Relaxed point defects in OSZn2 (Pna21)

Each is one defect in a periodic cell, named by the atoms that it adds and removes. Nearby atoms may have rearranged, and its site needn't be the most stable one. Unless it was free, the lattice is the bulk crystal's, which may come from another functional.

One O vacancy (O15S16Zn32, charge +2), loosely relaxed in r2SCAN:
63
Lattice="-6.1045 -6.97 5.727 6.1045 -6.97 5.727 -6.1045 6.97 5.727" pbc="T T T"
Zn 0.674 -2.465 2.366
Zn -2.372 -1.036 2.375
O -0.474 -0.945 2.971
Zn -3.376 -2.789 4.803
Zn -3.155 -5.943 5.018
Zn -0.415 -0.736 4.981
Zn 2.346 -5.92 5.167
Zn -0.576 -4.492 5.189
Zn -3.756 1.07 5.188
O 0.454 -6.095 5.74
O -2.509 -4.312 5.737
O 3.393 -4.314 5.729
S -2.547 -0.842 5.724
O -2.602 2.603 5.737
S -5.483 -2.689 5.766
S 0.575 -2.616 5.768
O -5.649 0.881 5.751
S -5.48 4.313 5.77
Zn 0.337 -6.277 7.718
Zn 3.334 -4.214 7.706
Zn -2.678 -4.144 7.715
Zn -5.765 0.7 7.722
Zn -2.733 2.78 7.706
Zn 0.704 -9.403 8.042
Zn 0.713 -2.502 8.045
Zn -8.454 -1.054 8.026
Zn -2.434 -1.025 7.998
Zn -2.345 -8.022 8.102
Zn -5.402 -2.439 8.088
Zn -5.79 -6.241 8.295
O -0.485 -0.939 8.51
O -3.51 -9.558 8.594
O 2.608 -9.576 8.578
O -0.436 -7.874 8.617
S -3.599 -6.1 8.57
S 2.461 -6.131 8.604
S -6.741 -4.278 8.604
S -0.575 -4.342 8.627
O -3.497 -2.589 8.616
O -6.555 -0.899 8.599
S -3.639 0.853 8.607
S -6.699 2.626 8.608
Zn -0.565 -1.148 10.393
Zn -9.479 -2.797 10.536
Zn -3.48 -9.65 10.563
Zn -0.291 -7.68 10.587
Zn -3.363 -2.762 10.592
Zn -6.389 -0.735 10.568
Zn -0.959 -11.054 10.777
Zn -3.729 -5.916 10.933
Zn -0.68 -4.555 10.942
Zn -6.795 -4.5 10.959
S -2.441 -7.797 11.447
O -5.659 -6.08 11.467
O -2.589 -4.366 11.458
S -5.476 -2.651 11.464
S -8.513 -0.922 11.501
S -2.425 -0.775 11.511
Zn -5.793 -6.284 13.45
Zn -2.709 -4.19 13.421
O -3.492 -9.56 14.312
S -3.657 -6.143 14.313
S -6.685 -4.331 14.312

One O vacancy (O15S16Zn32, charge +1, atomic moments summing to 0.5 μB), loosely relaxed in r2SCAN:
63
Lattice="-6.1045 -6.97 5.727 6.1045 -6.97 5.727 -6.1045 6.97 5.727" pbc="T T T"
Zn 0.69 -2.456 2.344
Zn -2.371 -1.036 2.357
O -0.456 -0.907 2.902
Zn -3.39 -2.78 4.839
Zn -0.364 -0.729 4.893
Zn -3.487 -5.962 5.126
Zn 2.343 -5.928 5.198
Zn -0.642 -4.504 5.191
Zn -3.747 1.037 5.207
O 0.439 -6.088 5.742
O -2.569 -4.359 5.732
O 3.46 -4.356 5.738
S -5.516 -2.69 5.75
O -5.659 0.892 5.744
O -2.605 2.592 5.74
S -5.515 4.369 5.746
S 0.586 -2.634 5.767
S -2.492 -0.852 5.754
Zn 0.33 -6.269 7.723
Zn -2.696 -4.162 7.711
Zn 3.354 -4.207 7.719
Zn -5.768 0.702 7.718
Zn -2.725 2.775 7.717
Zn -5.79 -6.266 7.869
Zn -8.456 -1.058 8.05
Zn 0.699 -9.414 8.065
Zn -2.354 -8.017 8.083
Zn 0.688 -2.452 8.084
Zn -5.4 -2.444 8.07
Zn -2.371 -1.021 8.069
O -3.5 -9.564 8.6
O 2.61 -9.572 8.596
O -0.444 -7.871 8.612
S -3.637 -6.116 8.555
S 2.457 -6.134 8.615
S -6.706 -4.323 8.587
S -0.585 -4.332 8.619
O -3.493 -2.588 8.609
O -6.55 -0.9 8.599
O -0.447 -0.88 8.603
S -3.645 0.848 8.615
S -6.692 2.638 8.6
Zn -3.421 -9.716 10.574
Zn -0.322 -7.679 10.588
Zn -9.501 -2.799 10.57
Zn -3.366 -2.766 10.584
Zn -6.42 -0.72 10.573
Zn -0.344 -0.698 10.563
Zn -0.785 -11.405 10.88
Zn -3.742 -5.924 10.902
Zn -6.796 -4.516 10.934
Zn -0.683 -4.516 10.939
O -5.657 -6.082 11.444
S -2.461 -7.801 11.457
O -2.604 -4.374 11.458
S -5.495 -2.643 11.471
S -8.538 -0.897 11.486
S -2.438 -0.808 11.484
Zn -5.771 -6.274 13.415
Zn -2.71 -4.191 13.431
O -3.498 -9.568 14.329
S -3.645 -6.139 14.32
S -6.684 -4.343 14.323

One S vacancy (O16S15Zn32, charge +2), relaxed in r2SCAN:
63
Lattice="-6.1045 -6.97 5.727 6.1045 -6.97 5.727 -6.1045 6.97 5.727" pbc="T T T"
Zn 0.693 -2.452 2.295
Zn -2.372 -1.026 2.364
O -0.393 -0.873 2.884
Zn -3.416 -2.734 4.839
Zn -0.326 -0.721 4.878
Zn -3.765 -5.9 5.179
Zn 2.366 -5.928 5.229
Zn -0.668 -4.54 5.164
Zn -3.746 1.056 5.208
O -5.669 -6.076 5.699
O 0.443 -6.089 5.726
O -2.613 -4.361 5.703
O -2.605 2.615 5.736
S -5.506 4.319 5.715
O 3.513 -4.368 5.757
S 0.57 -2.659 5.772
S -5.522 -2.638 5.752
S -2.462 -0.832 5.754
O -5.655 0.893 5.75
Zn -2.548 -3.826 7.536
Zn -6.113 -6.295 7.553
Zn 0.357 -6.284 7.684
Zn 3.449 -4.196 7.739
Zn -5.774 0.692 7.721
Zn -2.761 2.72 7.708
Zn 0.747 -9.448 8.031
Zn -2.133 -8.377 7.987
Zn -8.478 -1.051 7.984
Zn 0.686 -2.513 8.093
Zn -5.417 -2.42 8.057
Zn -2.37 -0.961 8.084
O -3.508 -9.57 8.608
O 2.626 -9.554 8.606
O -0.387 -7.886 8.601
S 2.472 -6.108 8.618
S -6.573 -4.381 8.63
S -0.678 -4.428 8.622
O -3.503 -2.568 8.615
O -6.592 -0.9 8.592
O -0.453 -0.935 8.604
S -3.665 0.844 8.641
S -6.66 2.647 8.601
Zn -3.431 -9.781 10.595
Zn -0.285 -7.665 10.578
Zn -3.399 -2.76 10.6
Zn -9.471 -2.746 10.578
Zn -6.473 -0.694 10.568
Zn -0.35 -0.746 10.564
Zn -0.702 -11.451 10.885
Zn -6.8 -4.524 10.952
Zn -0.692 -4.53 10.956
S -2.482 -7.782 11.331
Zn -3.756 -5.915 11.405
O -5.669 -6.084 11.494
O -2.61 -4.356 11.484
S -5.535 -2.627 11.451
S -2.452 -0.833 11.5
S -8.608 -0.777 11.561
Zn -5.837 -6.28 13.496
Zn -2.657 -4.154 13.486
O -3.474 -9.571 14.321
S -3.645 -6.126 14.29
S -6.713 -4.308 14.31

One S vacancy (O16S15Zn32, charge -2), loosely relaxed in r2SCAN:
63
Lattice="-6.1045 -6.97 5.727 6.1045 -6.97 5.727 -6.1045 6.97 5.727" pbc="T T T"
Zn 0.7 -2.372 2.288
Zn -2.24 -0.98 2.306
O -0.292 -0.725 2.795
Zn -3.342 -2.759 4.785
Zn -0.24 -0.67 4.772
Zn 2.38 -5.972 5.193
Zn -0.653 -4.498 5.156
Zn -3.733 1.049 5.207
Zn -3.75 -5.893 5.348
O -2.523 -4.312 5.619
O -5.722 -6.118 5.694
O 0.462 -6.066 5.744
O 3.507 -4.407 5.747
S -5.472 -2.642 5.742
S -2.403 -0.814 5.689
O -5.654 0.888 5.745
S -5.552 4.286 5.688
S 0.605 -2.632 5.751
O -2.582 2.595 5.768
Zn -3.182 -4.451 7.608
Zn 0.262 -6.258 7.739
Zn -5.186 -5.955 7.737
Zn 3.39 -4.194 7.733
Zn -5.779 0.722 7.74
Zn -2.68 2.839 7.75
Zn -2.374 -1.106 8.02
Zn 0.668 -9.353 8.096
Zn 0.611 -2.533 8.09
Zn -5.458 -2.435 8.092
Zn -8.495 -1.075 8.199
O 2.644 -9.532 8.532
Zn -2.666 -7.633 8.506
S -0.823 -4.381 8.531
O -0.452 -0.899 8.55
S -6.698 2.692 8.541
O -3.529 -9.562 8.636
S 2.434 -6.131 8.593
O -3.54 -2.607 8.59
S -3.621 0.841 8.583
O -0.498 -7.831 8.664
S -6.717 -4.31 8.653
O -6.553 -0.858 8.689
Zn -3.608 -6.191 10.459
Zn -3.408 -2.862 10.547
Zn -0.352 -0.709 10.545
Zn -3.374 -9.76 10.603
Zn -0.357 -7.704 10.629
Zn -9.469 -2.74 10.666
Zn -6.507 -0.702 10.676
Zn -0.733 -4.574 10.85
Zn -0.666 -11.51 10.934
Zn -6.747 -4.533 10.963
O -5.539 -6.076 11.398
O -2.658 -4.497 11.376
S -2.481 -0.909 11.442
S -5.515 -2.624 11.5
S -2.409 -7.933 11.655
S -8.598 -0.825 11.684
Zn -5.678 -6.291 13.375
Zn -2.766 -4.239 13.36
S -6.647 -4.344 14.318
O -3.563 -9.617 14.405
S -3.626 -6.133 14.425

One S vacancy (O16S15Zn32, charge -1, atomic moments summing to 0.6 μB), loosely relaxed in r2SCAN:
63
Lattice="-6.1045 -6.97 5.727 6.1045 -6.97 5.727 -6.1045 6.97 5.727" pbc="T T T"
Zn 0.687 -2.401 2.296
Zn -2.228 -0.981 2.354
O -0.267 -0.748 2.854
Zn -0.275 -0.668 4.841
Zn -3.366 -2.797 4.882
Zn 2.364 -5.944 5.208
Zn -0.731 -4.493 5.25
Zn -3.74 1.029 5.214
Zn -3.768 -5.893 5.269
O 0.44 -6.063 5.73
O 3.498 -4.376 5.732
S -5.527 -2.614 5.739
S -2.431 -0.838 5.723
O -5.66 0.898 5.743
S -5.527 4.309 5.709
O -5.657 -6.083 5.818
O -2.617 -4.373 5.806
S 0.587 -2.636 5.758
O -2.614 2.602 5.753
Zn 0.333 -6.241 7.708
Zn 3.397 -4.196 7.712
Zn -5.798 0.746 7.724
Zn -2.716 2.698 7.736
Zn -5.23 -6.068 7.905
Zn -3.101 -4.577 7.887
Zn -2.215 -8.255 8.005
Zn -2.36 -1.15 8.043
Zn 0.771 -9.413 8.084
Zn 0.607 -2.507 8.086
Zn -5.447 -2.426 8.07
O -3.497 -9.586 8.595
O 2.679 -9.532 8.611
O -0.422 -7.86 8.607
S 2.461 -6.124 8.611
S -0.768 -4.408 8.575
S -6.706 -4.302 8.627
O -3.542 -2.65 8.601
O -6.607 -0.859 8.582
O -0.457 -0.901 8.612
S -3.647 0.778 8.608
S -6.684 2.688 8.624
Zn -3.804 -5.806 10.527
Zn -3.393 -9.747 10.598
Zn -0.358 -7.668 10.602
Zn -9.497 -2.781 10.557
Zn -3.404 -2.778 10.574
Zn -6.471 -0.676 10.562
Zn -0.324 -0.669 10.611
Zn -6.79 -4.488 10.941
Zn -0.714 -4.534 10.895
Zn -0.666 -11.52 10.976
S -2.538 -7.734 11.347
O -2.619 -4.377 11.444
O -5.645 -6.034 11.452
S -5.53 -2.589 11.491
S -2.464 -0.853 11.487
S -8.594 -0.842 11.52
Zn -5.751 -6.277 13.42
Zn -2.714 -4.201 13.416
Zn -2.421 -7.994 13.706
O -3.541 -9.574 14.305
S -3.642 -6.118 14.376
S -6.68 -4.314 14.351

One Zn vacancy (O16S16Zn31, charge -2), loosely relaxed in r2SCAN:
63
Lattice="-6.1045 -6.97 5.727 6.1045 -6.97 5.727 -6.1045 6.97 5.727" pbc="T T T"
Zn -2.365 -1.069 2.304
Zn 0.693 -2.451 2.353
O -0.463 -0.9 2.861
Zn -3.416 -2.825 4.836
Zn -0.326 -0.692 4.848
Zn -3.736 -5.958 5.221
Zn 2.359 -5.915 5.176
Zn -0.683 -4.515 5.221
Zn -3.709 1.007 5.202
O -5.664 -6.085 5.743
O 0.453 -6.085 5.741
O -2.598 -4.391 5.743
O 3.488 -4.369 5.734
S -5.526 -2.652 5.748
S 0.602 -2.643 5.731
S -2.509 -0.919 5.724
O -5.623 0.885 5.731
O -2.644 2.614 5.731
S -5.475 4.364 5.749
Zn -5.699 -6.266 7.743
Zn 0.34 -6.272 7.727
Zn -2.74 -4.271 7.745
Zn 3.392 -4.186 7.71
Zn -5.763 0.715 7.702
Zn -2.703 2.799 7.708
Zn 0.696 -2.43 8.042
Zn -2.351 -1.064 8.04
Zn -8.463 -1.03 7.958
Zn 0.678 -9.424 8.056
Zn -2.41 -7.931 8.107
Zn -5.404 -2.454 8.067
O -3.495 -9.566 8.607
O 2.597 -9.587 8.591
O -0.446 -7.861 8.605
S 2.479 -6.134 8.6
S -6.701 -4.321 8.596
S -0.564 -4.323 8.589
O -3.492 -2.609 8.598
O -6.541 -0.886 8.59
O -0.45 -0.898 8.617
S -3.624 0.84 8.582
S -6.683 2.629 8.635
S -3.654 -6.113 8.687
Zn -3.327 -9.668 10.608
Zn -0.399 -7.682 10.61
Zn -3.387 -2.88 10.578
Zn -9.475 -2.746 10.565
Zn -6.436 -0.714 10.567
Zn -0.361 -0.71 10.593
Zn -0.695 -11.496 10.948
Zn -6.802 -4.527 10.924
Zn -0.653 -4.515 10.924
S -2.497 -7.737 11.438
S -2.499 -0.825 11.447
O -5.979 -6.106 11.548
O -2.414 -4.187 11.534
S -5.521 -2.639 11.46
S -8.538 -0.845 11.486
Zn -5.75 -6.258 13.413
Zn -2.727 -4.245 13.399
O -3.494 -9.558 14.316
S -3.649 -6.141 14.362
S -6.697 -4.319 14.364

One Zn vacancy (O16S16Zn31, charge -1, atomic moments summing to 0.7 μB), relaxed in r2SCAN:
63
Lattice="-6.1045 -6.97 5.727 6.1045 -6.97 5.727 -6.1045 6.97 5.727" pbc="T T T"
Zn 0.683 -2.464 2.342
Zn -2.37 -1.071 2.305
O -0.465 -0.909 2.866
Zn -3.425 -2.826 4.843
Zn -0.345 -0.705 4.841
Zn -3.737 -5.96 5.195
Zn 2.363 -5.923 5.174
Zn -0.7 -4.517 5.227
Zn -3.694 1.021 5.204
O 0.453 -6.078 5.724
O 3.486 -4.363 5.737
S 0.596 -2.634 5.742
S -2.521 -0.928 5.741
O -5.616 0.911 5.728
O -2.634 2.62 5.728
S -5.471 4.369 5.744
O -5.647 -6.073 5.77
O -2.63 -4.389 5.773
S -5.577 -2.599 5.76
Zn 0.355 -6.25 7.7
Zn 3.391 -4.192 7.718
Zn -5.757 0.733 7.704
Zn -2.705 2.783 7.704
Zn -5.694 -6.281 7.77
Zn -2.744 -4.298 7.79
Zn 0.681 -9.431 8.029
Zn -8.489 -0.991 8.008
Zn -2.387 -7.971 8.066
Zn -5.41 -2.443 8.091
Zn 0.692 -2.423 8.063
Zn -2.357 -1.075 8.066
O -3.5 -9.574 8.593
O 2.586 -9.583 8.605
O -0.43 -7.85 8.568
S 2.482 -6.135 8.606
S -6.689 -4.327 8.588
S -0.564 -4.324 8.587
O -3.502 -2.627 8.606
O -6.564 -0.872 8.572
O -0.456 -0.893 8.628
S -3.626 0.834 8.585
S -6.692 2.632 8.643
S -3.631 -6.182 8.764
Zn -0.29 -7.616 10.524
Zn -3.376 -9.725 10.57
Zn -3.386 -2.883 10.588
Zn -9.471 -2.744 10.563
Zn -6.436 -0.705 10.557
Zn -0.351 -0.699 10.604
Zn -6.8 -4.526 10.919
Zn -0.654 -4.489 10.921
Zn -0.692 -11.502 10.951
S -2.395 -7.815 11.401
S -5.527 -2.639 11.444
O -2.426 -4.215 11.528
S -8.541 -0.83 11.472
S -2.491 -0.829 11.45
O -6.004 -6.125 11.556
Zn -5.777 -6.253 13.428
Zn -2.719 -4.216 13.399
O -3.485 -9.545 14.306
S -3.661 -6.121 14.333
S -6.7 -4.309 14.372

One interstitial O atom (O17S16Zn32, charge -2), loosely relaxed in r2SCAN:
65
Lattice="-6.1045 -6.97 5.727 6.1045 -6.97 5.727 -6.1045 6.97 5.727" pbc="T T T"
Zn -2.39 -1.002 2.317
Zn 0.716 -2.443 2.464
O -0.492 -0.889 2.9
Zn -3.507 -2.674 4.805
Zn -0.327 -0.751 4.88
Zn 2.53 -5.954 5.072
Zn -3.682 -5.943 5.226
Zn -3.768 1.021 5.204
Zn -0.804 -4.753 5.398
O 0.724 -6.162 5.597
O -2.827 -4.237 5.626
O -5.645 -6.093 5.745
O 3.555 -4.358 5.694
S 0.567 -2.715 5.737
S -2.47 -0.836 5.719
O -2.61 2.563 5.719
S -5.59 -2.574 5.764
O -5.665 0.896 5.794
S -5.478 4.358 5.9
O -1.459 -5.888 6.921
Zn -5.799 -6.269 7.723
Zn 0.284 -6.138 7.677
Zn -2.562 -4.372 7.662
Zn 3.362 -4.205 7.659
Zn -2.703 2.893 7.689
Zn -5.735 0.725 7.786
Zn -2.253 -7.667 7.86
Zn 0.667 -9.364 8.024
Zn 0.701 -2.369 8.022
Zn -2.339 -1.112 8.042
Zn -5.371 -2.468 8.067
Zn -8.431 -1.039 8.124
S -3.544 0.862 8.5
O -3.452 -9.485 8.603
O 2.579 -9.523 8.555
O -0.411 -7.859 8.645
S 2.416 -6.106 8.591
S -6.73 -4.32 8.582
O -3.469 -2.653 8.572
O -6.506 -0.899 8.611
O -0.44 -0.819 8.598
S -3.773 -6.122 8.737
S -6.693 2.616 8.722
S -0.53 -4.064 8.877
Zn -9.573 -2.883 10.507
Zn -3.349 -2.832 10.539
Zn -3.37 -9.716 10.556
Zn -0.392 -7.627 10.578
Zn -6.395 -0.687 10.624
Zn -0.283 -0.746 10.579
Zn -0.626 -11.476 10.918
Zn -6.808 -4.535 10.896
Zn -3.756 -5.933 11.021
Zn -0.675 -4.462 11.089
S -8.613 -1.009 11.276
S -5.493 -2.688 11.439
S -2.406 -0.894 11.444
S -2.488 -7.806 11.528
O -5.698 -6.091 11.486
O -2.613 -4.38 11.551
Zn -5.788 -6.195 13.458
Zn -2.699 -4.183 13.528
O -3.498 -9.577 14.267
S -3.655 -6.129 14.327
S -6.68 -4.28 14.331

One interstitial O atom (O17S16Zn32, charge -1, atomic moments summing to 0.8 μB), loosely relaxed in r2SCAN:
65
Lattice="-6.1045 -6.97 5.727 6.1045 -6.97 5.727 -6.1045 6.97 5.727" pbc="T T T"
Zn -2.399 -1.001 2.324
Zn 0.68 -2.464 2.446
O -0.495 -0.899 2.896
Zn -3.467 -2.711 4.81
Zn -0.34 -0.725 4.87
Zn 2.485 -5.983 5.071
Zn -3.757 -5.934 5.165
Zn -3.749 1.047 5.224
Zn -0.717 -4.635 5.421
O 0.642 -6.235 5.547
O -2.791 -4.31 5.621
O -5.669 -6.091 5.734
O 3.517 -4.392 5.708
S -5.578 -2.601 5.724
S -2.473 -0.842 5.717
O -2.595 2.605 5.714
S 0.592 -2.653 5.767
O -5.657 0.891 5.781
S -5.434 4.375 5.877
O -1.056 -5.279 7.267
Zn 0.406 -6.434 7.541
Zn -2.761 -4.287 7.633
Zn -5.796 -6.302 7.705
Zn 3.347 -4.204 7.678
Zn -2.705 2.814 7.695
Zn -5.752 0.72 7.777
Zn 0.675 -9.446 8.015
Zn -5.437 -2.477 8.026
Zn -2.33 -1.13 8.043
Zn -8.456 -1.037 8.035
Zn -2.352 -7.946 8.052
Zn 0.727 -2.362 8.053
O -3.553 -2.628 8.544
S -3.572 0.826 8.505
O -3.477 -9.555 8.62
O 2.581 -9.534 8.563
O -0.438 -7.914 8.602
S 2.384 -6.092 8.611
S -6.735 -4.355 8.563
O -6.555 -0.912 8.559
O -0.437 -0.794 8.591
S -3.712 -6.155 8.655
S -6.695 2.616 8.724
S -0.739 -3.815 8.975
Zn -3.301 -2.848 10.506
Zn -6.398 -0.78 10.528
Zn -3.386 -9.753 10.588
Zn -0.357 -7.635 10.557
Zn -9.472 -2.753 10.574
Zn -0.306 -0.742 10.569
Zn -0.664 -11.487 10.921
Zn -6.797 -4.532 10.88
Zn -3.751 -5.924 10.962
Zn -0.655 -4.489 11.123
S -5.471 -2.707 11.423
S -8.533 -0.83 11.447
S -2.478 -7.806 11.457
O -5.678 -6.081 11.455
S -2.423 -0.897 11.452
O -2.608 -4.399 11.555
Zn -5.775 -6.205 13.425
Zn -2.699 -4.192 13.523
O -3.477 -9.558 14.321
S -3.648 -6.153 14.309
S -6.693 -4.311 14.329

One interstitial S atom (O16S17Zn32, charge -2), loosely relaxed in r2SCAN:
65
Lattice="-6.1045 -6.97 5.727 6.1045 -6.97 5.727 -6.1045 6.97 5.727" pbc="T T T"
Zn 0.717 -2.45 2.357
Zn -2.374 -1.057 2.36
O -0.476 -0.948 2.904
Zn -3.418 -2.79 4.874
Zn -0.3 -0.742 4.876
Zn -3.782 -5.962 5.189
Zn 2.386 -5.996 5.215
Zn -3.76 0.986 5.226
Zn -0.722 -4.562 5.281
S -5.594 -2.597 5.636
O -5.689 -6.061 5.731
O 0.455 -6.136 5.731
O -2.649 -4.41 5.738
O 3.485 -4.399 5.713
S -2.438 -0.864 5.71
O -2.597 2.569 5.723
S 0.604 -2.7 5.777
S -5.502 4.359 5.782
O -5.519 0.859 6.014
Zn 0.405 -6.588 7.654
Zn -5.902 -6.3 7.688
Zn -2.953 -4.201 7.707
Zn 3.277 -4.21 7.676
Zn -2.714 2.726 7.703
Zn -5.677 0.653 7.906
Zn -2.313 -8.037 8.046
Zn -5.705 -2.465 7.954
Zn -2.308 -1.149 8.019
Zn 0.729 -2.226 8.051
Zn -8.539 -1.008 8.09
O -0.403 -8.277 8.302
S -3.814 -6.219 8.513
O -3.92 -2.621 8.498
O -3.482 -9.611 8.593
O 2.662 -9.615 8.616
S 2.457 -6.156 8.606
S -6.839 -4.384 8.554
O -0.177 -0.567 8.607
S -1.262 -3.044 8.692
O -6.656 -0.883 8.659
S -3.519 0.762 8.66
S -6.598 2.635 8.695
S -0.886 -5.783 9.255
Zn -3.252 -2.818 10.366
Zn -0.364 -7.589 10.507
Zn -0.359 -0.678 10.516
Zn -3.395 -9.767 10.56
Zn -9.509 -2.811 10.59
Zn -6.442 -0.813 10.631
Zn -3.628 -5.924 10.834
Zn -0.703 -11.494 10.877
Zn -6.791 -4.545 10.87
Zn -0.587 -4.527 11.064
O -5.596 -6.077 11.368
S -5.425 -2.746 11.35
S -8.595 -0.865 11.436
S -2.517 -7.876 11.521
O -2.587 -4.365 11.51
S -2.452 -0.883 11.509
Zn -5.604 -6.091 13.329
Zn -2.571 -4.177 13.445
Zn -5.299 -2.705 13.649
O -3.528 -9.578 14.343
S -3.545 -6.034 14.347
S -6.709 -4.381 14.303

One interstitial S atom (O16S17Zn32, charge -1, atomic moments summing to 0.8 μB), loosely relaxed in r2SCAN:
65
Lattice="-6.1045 -6.97 5.727 6.1045 -6.97 5.727 -6.1045 6.97 5.727" pbc="T T T"
Zn -2.369 -1.079 2.346
Zn 0.708 -2.463 2.352
O -0.474 -0.954 2.891
Zn -3.417 -2.794 4.872
Zn -0.305 -0.743 4.859
Zn -3.776 -5.98 5.193
Zn 2.398 -5.975 5.19
Zn -3.733 0.974 5.229
Zn -0.712 -4.561 5.264
O -5.689 -6.083 5.723
O 0.469 -6.13 5.72
O -2.641 -4.42 5.725
O 3.491 -4.392 5.722
S 0.617 -2.693 5.748
S -5.573 -2.626 5.672
S -2.429 -0.887 5.735
O -2.602 2.567 5.72
S -5.494 4.338 5.772
O -5.545 0.804 5.936
Zn 0.47 -6.562 7.63
Zn -5.896 -6.308 7.686
Zn -2.969 -4.184 7.669
Zn 3.308 -4.204 7.685
Zn -2.727 2.74 7.696
Zn -5.691 0.643 7.855
Zn 0.761 -9.609 7.991
Zn -5.635 -2.466 7.975
Zn 0.754 -2.232 8.012
Zn -8.503 -1.01 8.049
Zn -2.339 -8.022 8.057
Zn -2.324 -1.159 8.054
O -0.414 -8.167 8.492
S -3.804 -6.189 8.526
O -3.824 -2.572 8.536
O -3.487 -9.596 8.586
O 2.637 -9.613 8.619
S 2.496 -6.163 8.615
S -6.8 -4.37 8.565
O -6.632 -0.894 8.639
O -0.335 -0.632 8.578
S -3.552 0.783 8.634
S -1.157 -3.198 8.703
S -6.642 2.614 8.657
S -0.835 -5.586 9.137
Zn -3.293 -2.823 10.44
Zn -0.345 -7.597 10.49
Zn -0.353 -0.701 10.527
Zn -3.378 -9.766 10.55
Zn -9.497 -2.807 10.575
Zn -6.435 -0.789 10.603
Zn -3.684 -5.925 10.85
Zn -0.698 -11.498 10.889
Zn -6.796 -4.536 10.877
Zn -0.601 -4.565 11.159
O -5.625 -6.08 11.39
S -5.459 -2.715 11.412
S -2.48 -7.843 11.463
O -2.595 -4.386 11.508
S -8.57 -0.871 11.458
S -2.458 -0.886 11.489
Zn -5.685 -6.122 13.352
Zn -2.652 -4.205 13.459
O -3.513 -9.56 14.325
S -3.607 -6.097 14.338
S -6.718 -4.358 14.31

One interstitial Zn atom (O16S16Zn33, charge +2), loosely relaxed in r2SCAN:
65
Lattice="-6.1045 -6.97 5.727 6.1045 -6.97 5.727 -6.1045 6.97 5.727" pbc="T T T"
Zn 0.654 -2.446 2.335
Zn -2.376 -1.035 2.326
O -0.46 -0.89 2.874
Zn -3.328 -2.783 4.811
Zn -0.368 -0.725 4.85
Zn -3.756 -5.921 5.155
Zn 2.399 -5.918 5.162
Zn -0.675 -4.528 5.155
Zn -3.713 1.046 5.189
O -5.658 -6.086 5.718
O 0.472 -6.077 5.667
O -2.581 -4.392 5.698
O 3.501 -4.346 5.721
S 0.591 -2.647 5.748
S -2.483 -0.852 5.733
O -5.644 0.882 5.731
O -2.619 2.612 5.725
S -5.457 4.387 5.736
S -5.435 -2.787 5.79
Zn 0.461 -6.284 7.595
Zn -2.764 -4.133 7.629
Zn -5.92 -6.27 7.655
Zn 3.395 -4.185 7.692
Zn -5.738 0.717 7.735
Zn -2.748 2.739 7.698
Zn -2.418 -8.191 7.866
Zn 0.746 -2.361 8.026
Zn -2.366 -1.046 8.04
Zn 0.687 -9.421 8.052
Zn -5.414 -2.469 8.103
Zn -8.449 -0.989 8.058
O -3.537 -9.595 8.587
O 2.588 -9.552 8.583
O -0.51 -7.783 8.635
S -3.699 -6.122 8.573
S 2.477 -6.114 8.604
S -0.614 -4.387 8.62
S -6.701 -4.336 8.617
O -3.491 -2.599 8.605
O -6.544 -0.893 8.558
O -0.454 -0.908 8.588
S -3.626 0.825 8.594
S -6.703 2.642 8.567
Zn -1.632 -6.271 9.518
Zn -9.462 -2.777 10.526
Zn -6.41 -0.714 10.533
Zn -3.398 -9.742 10.557
Zn -3.373 -2.748 10.578
Zn -0.347 -0.708 10.556
Zn -0.093 -7.847 10.748
Zn -0.714 -11.52 10.894
Zn -6.82 -4.509 10.927
Zn -3.87 -5.852 11.003
Zn -0.611 -4.41 11.115
S -2.407 -7.746 11.372
O -2.59 -4.376 11.443
S -8.554 -0.821 11.388
O -5.72 -6.087 11.48
S -5.514 -2.635 11.469
S -2.454 -0.83 11.47
Zn -2.733 -4.184 13.446
Zn -5.819 -6.241 13.464
O -3.475 -9.536 14.277
S -3.666 -6.121 14.285
S -6.72 -4.288 14.324

One interstitial Zn atom (O16S16Zn33, charge +1, atomic moments summing to 0.7 μB), loosely relaxed in r2SCAN:
65
Lattice="-6.1045 -6.97 5.727 6.1045 -6.97 5.727 -6.1045 6.97 5.727" pbc="T T T"
Zn 0.65 -2.463 2.329
Zn -2.383 -1.03 2.328
O -0.46 -0.888 2.853
Zn -3.368 -2.776 4.812
Zn -0.341 -0.705 4.828
Zn -3.762 -5.92 5.158
Zn 2.394 -5.945 5.184
Zn -0.683 -4.512 5.187
Zn -3.692 1.026 5.208
O -5.669 -6.086 5.7
O 0.465 -6.074 5.689
O -2.605 -4.384 5.699
O 3.507 -4.378 5.72
S 0.597 -2.629 5.695
S -2.452 -0.866 5.729
O -2.6 2.607 5.726
S -5.504 4.343 5.733
S -5.475 -2.714 5.766
O -5.561 0.891 5.828
Zn -5.9 -6.269 7.64
Zn 0.432 -6.252 7.633
Zn -2.754 -4.131 7.638
Zn 3.393 -4.177 7.688
Zn -2.735 2.731 7.696
Zn -5.732 0.726 7.788
Zn -2.404 -8.182 7.89
Zn 0.692 -9.409 8.031
Zn 0.748 -2.336 7.981
Zn -2.353 -1.05 8.042
Zn -5.42 -2.452 8.089
Zn -8.459 -1.027 8.085
S -0.568 -4.24 8.507
O -3.534 -9.608 8.571
O 2.592 -9.552 8.583
O -0.49 -7.829 8.559
S -3.707 -6.127 8.568
S 2.476 -6.108 8.61
S -6.697 -4.333 8.6
O -3.499 -2.593 8.6
O -6.546 -0.89 8.596
O -0.445 -0.873 8.582
S -3.603 0.821 8.621
S -6.711 2.642 8.604
Zn -1.594 -6.211 9.472
Zn -3.391 -9.772 10.545
Zn -9.498 -2.796 10.543
Zn -3.383 -2.769 10.574
Zn -6.433 -0.71 10.57
Zn -0.349 -0.72 10.551
Zn -0.185 -7.745 10.742
Zn -0.702 -11.501 10.885
Zn -6.802 -4.508 10.914
Zn -3.802 -5.916 11.024
Zn -0.631 -4.505 11.042
S -5.517 -2.638 11.449
S -8.583 -0.834 11.394
S -2.472 -7.863 11.477
O -5.691 -6.077 11.465
O -2.616 -4.363 11.47
S -2.456 -0.851 11.473
Zn -5.804 -6.226 13.446
Zn -2.725 -4.185 13.449
O -3.494 -9.56 14.305
S -3.66 -6.123 14.3
S -6.707 -4.288 14.315
